Relaxed point defects in K3TaNb2O9 (Cmm2)

Each is one defect in a periodic cell, named by the atoms that it adds and removes. Nearby atoms may have rearranged, and its site needn't be the most stable one. Unless it was free, the lattice is the bulk crystal's, which may come from another functional.

One interstitial K atom (K13Nb8O36Ta4, charge +2, atomic moments summing to 0.8 μB), loosely relaxed in r2SCAN:
61
Lattice="-2.8149 -8.4446 -4.0631 -2.8149 8.4446 -4.0631 5.6297 0 -8.1262" pbc="T T T"
Ta 0.001 -0.033 -14.327
O -0.036 0.01 -12.281
K 2.809 -5.657 -12.189
K 0.002 -2.859 -12.17
K -0.03 2.836 -12.227
Ta 0.02 -0.007 -10.393
O 1.425 -7.087 -10.286
O 1.496 -1.308 -10.342
Nb 0.021 -5.688 -10.167
O -1.394 1.389 -10.249
O 1.379 1.402 -10.191
O 1.374 4.176 -10.17
O 4.175 4.233 -10.202
O 1.455 7.001 -10.189
O 1.332 -4.18 -10.11
Nb 2.91 -2.851 -10.146
O -1.302 -1.444 -10.069
Nb 2.825 2.779 -10.11
Nb 0.047 5.588 -10.061
O -0.03 -5.902 -8.269
O -3.004 -2.827 -8.216
O 3.028 -2.825 -8.23
K 0.826 -1.981 -8.162
K 2.9 0.042 -8.169
O -0.039 0.211 -8.19
O -2.748 2.722 -8.171
O 2.845 2.782 -8.201
O 0.022 5.608 -8.177
K -0.794 -3.686 -8.079
K -2.779 -0.054 -8.133
K -0.011 2.819 -8.141
K 0.024 8.395 -8.136
O 1.317 -4.165 -6.26
O -1.303 -1.497 -6.276
O 1.347 1.365 -6.265
O -4.248 1.379 -6.15
O 1.318 4.137 -6.231
O -1.457 4.202 -6.183
O -1.393 7.045 -6.215
O -1.403 -7.098 -6.115
O -4.198 -1.386 -6.109
O -1.435 1.352 -6.067
Nb -0.068 5.592 -6.068
Nb 0.023 -5.717 -5.97
O -1.532 -4.36 -5.957
Nb -2.859 -2.836 -5.993
O 1.49 -1.32 -5.976
Ta 0.006 -0.01 -5.972
Nb -2.814 2.746 -6.019
K 0.008 -2.869 -4.102
O -2.828 -2.79 -4.118
K -2.806 -0.011 -4.094
O -0.024 0.021 -4.087
O -2.846 2.8 -4.112
K -2.807 5.582 -4.064
O -2.79 8.381 -4.124
K -0.086 2.731 -4.048
O -1.43 -4.279 -2.177
O -1.344 -1.434 -2.122
O -1.397 1.369 -2.064
Ta 0.02 -0.024 -2.026
